Relaxed structures from a DFT study of Ru on Mo's site at the 1/2⟨111⟩ edge dislocation in Mo (Im-3m)

They can include metastable forms and reference structures, such as a clean host or a free molecule. Learned potentials proposed many of the starting structures, and made any amorphous part.

The defect in the dipole's cell (Mo608Ru), relaxed in PBEsol with the first 428 atoms held:
609
Lattice="39.4671 0 0 0.48 30.9928 -2.5555 0 0 7.6665" pbc="T T T"
Mo 0.737 15.525 -1.279
Mo 19.166 15.548 -1.276
Mo 3.352 15.666 -1.283
Mo 16.553 15.688 -1.271
Mo 5.978 15.79 -1.285
Mo 13.926 15.808 -1.269
Mo 8.623 15.868 -1.281
Mo 11.278 15.875 -1.274
Mo 3.249 20.169 -1.292
Mo 16.651 20.191 -1.264
Mo 5.921 20.255 -1.288
Mo 8.605 20.305 -1.281
Mo 11.294 20.31 -1.274
Mo 13.979 20.27 -1.267
Mo 3.116 24.606 -1.279
Mo 16.776 24.633 -1.279
Mo 5.853 24.684 -1.278
Mo 8.585 24.732 -1.278
Mo 11.314 24.739 -1.277
Mo 14.043 24.704 -1.277
Mo 39.632 28.833 -1.274
Mo 19.711 28.874 -1.284
Mo 2.982 28.958 -1.275
Mo 16.897 29.002 -1.282
Mo 5.782 29.067 -1.276
Mo 8.563 29.141 -1.276
Mo 14.105 29.103 -1.283
Mo 11.332 29.156 -1.281
Mo 7.921 9.15 -0.061
Mo 0.536 0.027 -0.001
Mo 17.433 0.123 -0.001
Mo 3.369 0.162 -0.002
Mo 6.193 0.287 -0.003
Mo 14.602 0.259 -0.001
Mo 8.998 0.365 -0.001
Mo 11.792 0.355 -0.001
Mo 26 4.092 0.002
Mo 28.751 4.053 -0.001
Mo 31.499 4.063 -0.003
Mo 34.255 4.121 -0.004
Mo 23.237 4.174 0.003
Mo 37.024 4.211 -0.005
Mo 0.342 4.321 -0.009
Mo 20.457 4.281 0.006
Mo 3.151 4.448 -0.015
Mo 17.654 4.41 0.012
Mo 6.005 4.602 -0.018
Mo 14.806 4.567 0.015
Mo 11.882 4.737 0
Mo 8.942 4.756 -0.001
Mo 26.061 8.509 -0.007
Mo 28.769 8.474 -0.003
Mo 31.477 8.481 0.001
Mo 34.185 8.527 0.005
Mo 23.36 8.578 -0.009
Mo 36.887 8.604 0.007
Mo 20.668 8.673 -0.008
Mo 39.581 8.703 0.005
Mo 2.783 8.817 0
Mo 17.996 8.785 -0.003
Mo 15.368 8.926 0.015
Mo 5.402 8.957 -0.021
Mo 10.372 9.237 0.008
Mo 36.768 13.08 0.011
Mo 20.845 13.179 -0.012
Mo 39.395 13.207 0.009
Mo 2.541 13.349 0.006
Mo 18.233 13.32 -0.008
Mo 5.145 13.5 0.004
Mo 15.631 13.474 -0.004
Mo 7.76 13.626 0.002
Mo 13.021 13.609 -0.001
Mo 10.391 13.67 0
Mo 2.426 17.883 -0.013
Mo 18.353 17.864 0.012
Mo 5.066 17.995 -0.012
Mo 15.719 17.981 0.014
Mo 7.724 18.072 -0.007
Mo 10.396 18.096 0.002
Mo 13.065 18.064 0.01
Mo 2.286 22.367 -0.008
Mo 15.813 22.448 0.007
Mo 18.508 22.36 0.006
Mo 4.986 22.452 -0.007
Mo 7.693 22.509 -0.004
Mo 10.401 22.529 0.001
Mo 13.109 22.507 0.004
Mo 2.124 26.756 0.004
Mo 18.688 26.756 -0.007
Mo 4.898 26.854 0.002
Mo 7.657 26.924 0.001
Mo 10.407 26.95 0
Mo 13.156 26.926 -0.003
Mo 15.914 26.857 -0.004
Mo 35.763 30.797 -0.001
Mo 21.696 30.924 -0.001
Mo 38.594 30.931 -0.001
Mo 12.836 9.119 0.058
Mo 4.847 6.682 1.25
Mo 7.726 6.818 1.226
Mo 30.587 1.847 1.276
Mo 25.041 1.926 1.281
Mo 27.819 1.855 1.279
Mo 33.362 1.905 1.274
Mo 22.242 2.038 1.281
Mo 36.157 2.006 1.274
Mo 38.969 2.127 1.272
Mo 19.421 2.17 1.283
Mo 2.33 2.26 1.269
Mo 16.58 2.319 1.285
Mo 5.179 2.408 1.269
Mo 8.033 2.543 1.271
Mo 13.721 2.477 1.281
Mo 10.875 2.571 1.279
Mo 25.12 6.316 1.276
Mo 27.85 6.268 1.276
Mo 30.578 6.262 1.276
Mo 33.309 6.298 1.277
Mo 22.385 6.396 1.278
Mo 36.044 6.367 1.277
Mo 19.643 6.496 1.283
Mo 38.785 6.46 1.275
Mo 2.066 6.567 1.267
Mo 16.886 6.612 1.296
Mo 14.068 6.742 1.31
Mo 11.056 6.852 1.3
Mo 27.882 10.699 1.27
Mo 30.571 10.69 1.277
Mo 33.258 10.725 1.284
Mo 22.534 10.842 1.262
Mo 25.2 10.752 1.264
Mo 35.934 10.801 1.29
Mo 38.594 10.906 1.29
Mo 1.764 11.03 1.288
Mo 19.887 10.957 1.265
Mo 17.268 11.093 1.27
Mo 4.369 11.178 1.281
Mo 14.681 11.264 1.281
Mo 6.945 11.353 1.271
Mo 12.107 11.42 1.286
Mo 9.524 11.462 1.274
Mo 20.036 15.499 1.276
Mo 1.608 15.573 1.275
Mo 17.425 15.642 1.284
Mo 4.225 15.71 1.271
Mo 6.857 15.822 1.271
Mo 14.804 15.772 1.287
Mo 9.509 15.879 1.276
Mo 12.163 15.86 1.284
Mo 1.477 20.097 1.264
Mo 4.138 20.201 1.263
Mo 14.872 20.248 1.29
Mo 17.538 20.157 1.291
Mo 6.814 20.276 1.27
Mo 9.502 20.311 1.276
Mo 12.19 20.302 1.284
Mo 1.288 24.542 1.279
Mo 4.029 24.635 1.277
Mo 17.689 24.604 1.276
Mo 6.765 24.704 1.276
Mo 9.495 24.739 1.278
Mo 12.223 24.732 1.278
Mo 14.953 24.684 1.278
Mo 20.653 28.828 1.27
Mo 1.106 28.876 1.282
Mo 3.917 28.997 1.28
Mo 17.833 28.961 1.272
Mo 6.712 29.097 1.28
Mo 12.255 29.145 1.275
Mo 15.033 29.074 1.272
Mo 9.486 29.154 1.278
Mo 37.95 4.246 2.55
Mo 1.275 4.361 2.545
Mo 4.096 4.495 2.539
Mo 6.971 4.659 2.537
Mo 26.964 8.493 2.55
Mo 21.564 8.639 2.547
Mo 24.26 8.552 2.547
Mo 6.254 9.014 2.521
Mo 8.748 9.203 2.507
Mo 21.718 13.135 2.542
Mo 19.102 13.271 2.546
Mo 0.676 17.796 2.544
Mo 3.303 17.923 2.542
Mo 5.95 18.025 2.544
Mo 3.185 22.398 2.547
Mo 5.887 22.475 2.549
Mo 19.617 26.718 2.547
Mo 1.48 0.072 2.554
Mo 18.378 0.075 2.554
Mo 4.312 0.206 2.554
Mo 15.544 0.216 2.554
Mo 7.13 0.321 2.553
Mo 12.727 0.331 2.556
Mo 9.93 0.373 2.554
Mo 24.16 4.143 2.558
Mo 26.917 4.074 2.557
Mo 29.666 4.051 2.554
Mo 32.417 4.078 2.552
Mo 35.176 4.148 2.552
Mo 21.386 4.243 2.561
Mo 18.592 4.365 2.566
Mo 15.761 4.51 2.57
Mo 12.871 4.684 2.567
Mo 9.923 4.78 2.555
Mo 29.671 8.472 2.554
Mo 32.38 8.492 2.558
Mo 35.087 8.55 2.561
Mo 37.787 8.635 2.562
Mo 1.008 8.739 2.56
Mo 18.882 8.746 2.551
Mo 3.665 8.86 2.552
Mo 16.235 8.876 2.562
Mo 13.665 9.045 2.599
Mo 11.18 9.222 2.593
Mo 37.646 13.12 2.566
Mo 0.801 13.253 2.564
Mo 3.409 13.399 2.561
Mo 16.498 13.422 2.551
Mo 6.015 13.547 2.559
Mo 13.892 13.569 2.553
Mo 8.635 13.652 2.557
Mo 11.269 13.661 2.556
Mo 19.227 17.82 2.566
Mo 16.6 17.945 2.569
Mo 13.952 18.041 2.567
Mo 8.614 18.086 2.55
Mo 11.287 18.092 2.56
Mo 16.712 22.421 2.562
Mo 8.596 22.52 2.553
Mo 11.304 22.526 2.557
Mo 14.012 22.491 2.56
Mo 39.732 26.682 2.562
Mo 3.05 26.791 2.558
Mo 16.837 26.826 2.55
Mo 5.819 26.882 2.557
Mo 8.574 26.938 2.556
Mo 11.323 26.948 2.554
Mo 14.074 26.907 2.552
Mo 36.706 30.841 2.555
Mo 22.642 30.876 2.555
Mo 39.539 30.976 2.555
Mo 28.742 1.844 3.833
Mo 25.969 1.896 3.836
Mo 31.511 1.86 3.83
Mo 34.292 1.935 3.829
Mo 23.177 1.997 3.836
Mo 37.092 2.045 3.829
Mo 20.364 2.124 3.837
Mo 0.443 2.17 3.827
Mo 3.277 2.308 3.824
Mo 17.53 2.267 3.84
Mo 14.674 2.425 3.839
Mo 6.132 2.458 3.825
Mo 8.98 2.568 3.826
Mo 11.822 2.555 3.837
Mo 26.031 6.296 3.831
Mo 28.759 6.262 3.831
Mo 31.488 6.269 3.831
Mo 34.22 6.318 3.832
Mo 23.297 6.366 3.832
Mo 36.957 6.397 3.832
Mo 0.233 6.494 3.828
Mo 20.558 6.461 3.835
Mo 2.987 6.605 3.816
Mo 17.809 6.572 3.845
Mo 5.788 6.724 3.801
Mo 8.73 6.847 3.791
Mo 26.093 10.73 3.821
Mo 28.778 10.691 3.827
Mo 31.467 10.697 3.834
Mo 34.152 10.747 3.842
Mo 23.421 10.809 3.817
Mo 36.823 10.834 3.845
Mo 20.767 10.916 3.819
Mo 39.476 10.945 3.845
Mo 18.138 11.045 3.824
Mo 2.636 11.076 3.842
Mo 5.231 11.236 3.833
Mo 15.54 11.203 3.832
Mo 7.805 11.399 3.826
Mo 12.967 11.376 3.841
Mo 10.387 11.468 3.835
Mo 39.334 15.478 3.833
Mo 2.48 15.62 3.828
Mo 18.296 15.595 3.837
Mo 15.679 15.732 3.841
Mo 5.101 15.752 3.825
Mo 7.739 15.848 3.828
Mo 13.045 15.837 3.841
Mo 10.394 15.881 3.835
Mo 2.362 20.134 3.819
Mo 18.423 20.121 3.846
Mo 5.028 20.23 3.821
Mo 15.762 20.221 3.846
Mo 7.709 20.293 3.827
Mo 10.398 20.313 3.834
Mo 13.085 20.288 3.841
Mo 2.202 24.575 3.833
Mo 18.602 24.572 3.83
Mo 4.942 24.661 3.832
Mo 7.675 24.72 3.832
Mo 10.405 24.741 3.833
Mo 13.133 24.72 3.833
Mo 15.864 24.66 3.832
Mo 38.689 28.789 3.839
Mo 2.045 28.918 3.836
Mo 18.771 28.919 3.827
Mo 4.851 29.034 3.835
Mo 15.964 29.04 3.828
Mo 7.638 29.122 3.835
Mo 13.179 29.128 3.829
Mo 10.409 29.159 3.832
Mo 15.018 6.695 3.86
Mo 12.106 6.833 3.881
Mo 19.324 0.027 5.11
Mo 2.425 0.117 5.11
Mo 5.254 0.248 5.109
Mo 16.488 0.17 5.109
Mo 8.065 0.348 5.109
Mo 13.663 0.298 5.111
Mo 10.86 0.369 5.109
Mo 25.081 4.116 5.113
Mo 27.834 4.061 5.111
Mo 30.582 4.054 5.108
Mo 33.335 4.097 5.107
Mo 22.313 4.207 5.115
Mo 36.099 4.179 5.106
Mo 19.526 4.322 5.119
Mo 38.878 4.283 5.103
Mo 2.211 4.403 5.099
Mo 5.047 4.546 5.093
Mo 16.71 4.458 5.126
Mo 13.843 4.626 5.127
Mo 7.948 4.712 5.099
Mo 10.895 4.772 5.108
Mo 25.16 8.528 5.103
Mo 27.866 8.482 5.106
Mo 30.574 8.474 5.11
Mo 33.283 8.508 5.114
Mo 22.462 8.607 5.102
Mo 35.988 8.576 5.117
Mo 19.774 8.708 5.104
Mo 38.685 8.668 5.117
Mo 1.898 8.776 5.114
Mo 17.114 8.829 5.112
Mo 4.54 8.907 5.101
Mo 14.512 8.981 5.139
Mo 7.095 9.082 5.061
Mo 9.574 9.234 5.087
Mo 22.594 13.093 5.096
Mo 19.972 13.224 5.099
Mo 38.521 13.163 5.121
Mo 1.672 13.3 5.119
Mo 4.277 13.45 5.115
Mo 17.365 13.37 5.104
Mo 14.762 13.523 5.107
Mo 6.886 13.59 5.114
Mo 12.146 13.64 5.111
Mo 9.513 13.667 5.112
Mo 1.55 17.84 5.099
Mo 17.478 17.906 5.124
Mo 4.184 17.96 5.098
Mo 14.837 18.013 5.123
Mo 6.836 18.051 5.101
Mo 9.504 18.094 5.109
Mo 12.177 18.081 5.118
Mo 1.388 22.334 5.103
Mo 4.085 22.426 5.103
Mo 17.611 22.392 5.118
Mo 6.79 22.494 5.105
Mo 9.499 22.527 5.11
Mo 12.207 22.519 5.113
Mo 14.913 22.471 5.117
Mo 1.196 26.72 5.116
Mo 3.974 26.824 5.113
Mo 17.761 26.792 5.105
Mo 6.739 26.905 5.112
Mo 9.491 26.947 5.111
Mo 12.239 26.94 5.108
Mo 14.993 26.884 5.107
Mo 23.587 30.829 5.11
Mo 37.65 30.886 5.111
Mo 20.75 30.972 5.11
Mo 12.011 9.179 5.168
Mo 6.746 6.771 6.35
Mo 29.665 1.842 6.388
Mo 26.895 1.872 6.391
Mo 32.435 1.88 6.385
Mo 24.11 1.959 6.391
Mo 35.223 1.969 6.385
Mo 21.304 2.08 6.392
Mo 38.03 2.085 6.383
Mo 1.385 2.214 6.382
Mo 18.477 2.218 6.394
Mo 4.227 2.357 6.38
Mo 15.628 2.372 6.396
Mo 7.084 2.505 6.384
Mo 12.77 2.521 6.391
Mo 9.927 2.575 6.386
Mo 24.209 6.34 6.387
Mo 26.94 6.28 6.386
Mo 29.668 6.26 6.387
Mo 32.398 6.281 6.387
Mo 35.132 6.341 6.387
Mo 21.472 6.427 6.389
Mo 37.871 6.428 6.387
Mo 1.149 6.53 6.381
Mo 18.727 6.533 6.397
Mo 3.913 6.644 6.367
Mo 15.956 6.653 6.412
Mo 13.098 6.794 6.433
Mo 9.837 6.851 6.375
Mo 26.987 10.712 6.378
Mo 29.674 10.688 6.385
Mo 32.363 10.709 6.392
Mo 24.31 10.779 6.374
Mo 35.044 10.772 6.399
Mo 21.649 10.878 6.373
Mo 37.71 10.868 6.401
Mo 0.888 10.987 6.401
Mo 19.011 11 6.377
Mo 3.505 11.125 6.396
Mo 16.403 11.146 6.383
Mo 6.089 11.297 6.385
Mo 13.826 11.325 6.396
Mo 8.665 11.438 6.381
Mo 11.248 11.452 6.396
Mo 29.682 19.529 -1.28
Mo 27.106 19.631 -1.293
Mo 32.259 19.617 -1.266
Mo 24.533 19.798 -1.281
Mo 34.833 19.774 -1.277
Mo 37.432 19.929 -1.288
Mo 21.934 19.954 -1.271
Mo 0.594 20.058 -1.292
Mo 19.306 20.083 -1.266
Mo 27.971 24.147 -1.329
Mo 25.056 24.306 -1.308
Mo 22.264 24.427 -1.294
Mo 37.09 24.398 -1.262
Mo 19.515 24.539 -1.283
Mo 39.841 24.508 -1.275
Mo 28.26 28.433 -1.284
Mo 31.09 28.424 -1.272
Mo 33.941 28.544 -1.273
Mo 25.408 28.569 -1.284
Mo 22.547 28.732 -1.286
Mo 36.799 28.697 -1.27
Mo 31.366 24.137 -1.227
Mo 34.293 24.283 -1.248
Mo 28.881 21.773 -0.065
Mo 26.409 21.956 -0.05
Mo 28.786 12.911 -0.007
Mo 31.459 12.916 0.004
Mo 26.12 12.959 -0.013
Mo 34.121 12.979 0.009
Mo 23.473 13.056 -0.015
Mo 28.804 17.346 -0.001
Mo 31.441 17.344 -0.007
Mo 26.181 17.436 0.003
Mo 34.055 17.464 -0.004
Mo 23.575 17.578 0.002
Mo 36.66 17.607 -0.006
Mo 20.97 17.728 0.007
Mo 39.269 17.751 -0.01
Mo 33.805 21.997 0.034
Mo 23.836 22.125 -0.012
Mo 36.405 22.144 0.004
Mo 21.19 22.254 0.002
Mo 39.063 22.263 -0.005
Mo 30.154 26.193 0.002
Mo 27.222 26.297 -0.01
Mo 33.108 26.348 0.015
Mo 24.313 26.491 -0.019
Mo 35.983 26.512 0.016
Mo 21.483 26.635 -0.013
Mo 38.801 26.642 0.009
Mo 30.145 30.622 -0.001
Mo 27.351 30.663 -0.002
Mo 32.942 30.679 0.001
Mo 24.534 30.781 -0.001
Mo 31.306 21.805 0.105
Mo 26.001 24.264 1.233
Mo 27.909 15.142 1.27
Mo 30.563 15.125 1.277
Mo 25.268 15.229 1.267
Mo 33.215 15.182 1.284
Mo 35.845 15.296 1.283
Mo 22.647 15.357 1.27
Mo 38.462 15.432 1.279
Mo 30.545 19.54 1.272
Mo 27.968 19.592 1.275
Mo 25.393 19.742 1.271
Mo 33.119 19.661 1.291
Mo 35.697 19.831 1.274
Mo 22.804 19.906 1.281
Mo 20.185 20.042 1.288
Mo 38.306 19.974 1.267
Mo 29.034 24.078 1.272
Mo 32.391 24.187 1.332
Mo 35.236 24.324 1.303
Mo 23.187 24.388 1.256
Mo 38.01 24.436 1.287
Mo 20.43 24.503 1.27
Mo 29.205 28.415 1.275
Mo 26.361 28.515 1.273
Mo 32.038 28.452 1.283
Mo 34.896 28.597 1.284
Mo 23.497 28.68 1.269
Mo 37.746 28.744 1.285
Mo 27.007 12.937 2.543
Mo 24.352 13.019 2.54
Mo 37.528 17.657 2.548
Mo 27.239 21.909 2.481
Mo 24.705 22.076 2.533
Mo 0.492 22.299 2.549
Mo 25.271 26.433 2.536
Mo 22.422 26.589 2.54
Mo 29.677 12.906 2.552
Mo 32.348 12.932 2.562
Mo 35.006 13.009 2.565
Mo 29.68 17.336 2.553
Mo 27.052 17.394 2.555
Mo 32.31 17.382 2.552
Mo 24.441 17.527 2.556
Mo 34.923 17.509 2.551
Mo 21.84 17.679 2.561
Ru 29.686 21.686 2.551
Mo 32.13 21.89 2.628
Mo 34.659 22.053 2.577
Mo 22.079 22.215 2.555
Mo 37.283 22.188 2.555
Mo 19.404 22.326 2.56
Mo 28.207 26.231 2.554
Mo 31.135 26.22 2.555
Mo 34.076 26.408 2.575
Mo 36.926 26.557 2.569
Mo 28.285 30.639 2.554
Mo 31.074 30.631 2.556
Mo 25.476 30.737 2.554
Mo 33.879 30.714 2.557
Mo 28.794 15.127 3.827
Mo 31.449 15.137 3.835
Mo 26.145 15.192 3.822
Mo 34.093 15.217 3.84
Mo 23.519 15.312 3.825
Mo 36.718 15.34 3.837
Mo 20.905 15.451 3.83
Mo 28.82 19.547 3.834
Mo 31.398 19.581 3.832
Mo 26.246 19.679 3.817
Mo 33.973 19.72 3.837
Mo 23.669 19.855 3.834
Mo 36.562 19.882 3.827
Mo 21.061 19.999 3.841
Mo 39.182 20.017 3.82
Mo 30.291 24.077 3.837
Mo 26.953 24.202 3.78
Mo 24.115 24.348 3.807
Mo 21.344 24.466 3.822
Mo 38.926 24.473 3.839
Mo 30.146 28.412 3.836
Mo 27.312 28.467 3.827
Mo 32.988 28.494 3.837
Mo 24.451 28.626 3.826
Mo 35.849 28.649 3.841
Mo 21.598 28.781 3.825
Mo 33.344 24.244 3.878
Mo 36.165 24.361 3.854
Mo 28.064 21.819 5.001
Mo 27.895 12.92 5.101
Mo 30.568 12.91 5.112
Mo 25.236 12.988 5.096
Mo 33.236 12.952 5.119
Mo 35.887 13.044 5.122
Mo 30.556 17.342 5.107
Mo 27.92 17.351 5.114
Mo 33.181 17.422 5.104
Mo 25.309 17.48 5.111
Mo 22.707 17.629 5.114
Mo 35.791 17.558 5.106
Mo 38.398 17.704 5.102
Mo 20.1 17.774 5.12
Mo 25.562 22.019 5.077
Mo 35.528 22.1 5.122
Mo 22.958 22.171 5.106
Mo 38.173 22.227 5.108
Mo 20.3 22.29 5.115
Mo 29.189 26.197 5.108
Mo 32.122 26.28 5.121
Mo 26.237 26.37 5.095
Mo 23.365 26.542 5.093
Mo 35.034 26.463 5.129
Mo 37.866 26.601 5.122
Mo 20.548 26.678 5.1
Mo 29.214 30.625 5.111
Mo 32.006 30.65 5.112
Mo 26.414 30.697 5.109
Mo 34.819 30.755 5.112
Mo 30.491 21.767 5.166
Mo 32.961 21.933 5.162
Mo 29.679 15.116 6.386
Mo 27.027 15.166 6.379
Mo 32.332 15.159 6.393
Mo 24.393 15.268 6.379
Mo 34.97 15.254 6.394
Mo 21.776 15.404 6.383
Mo 37.59 15.385 6.391
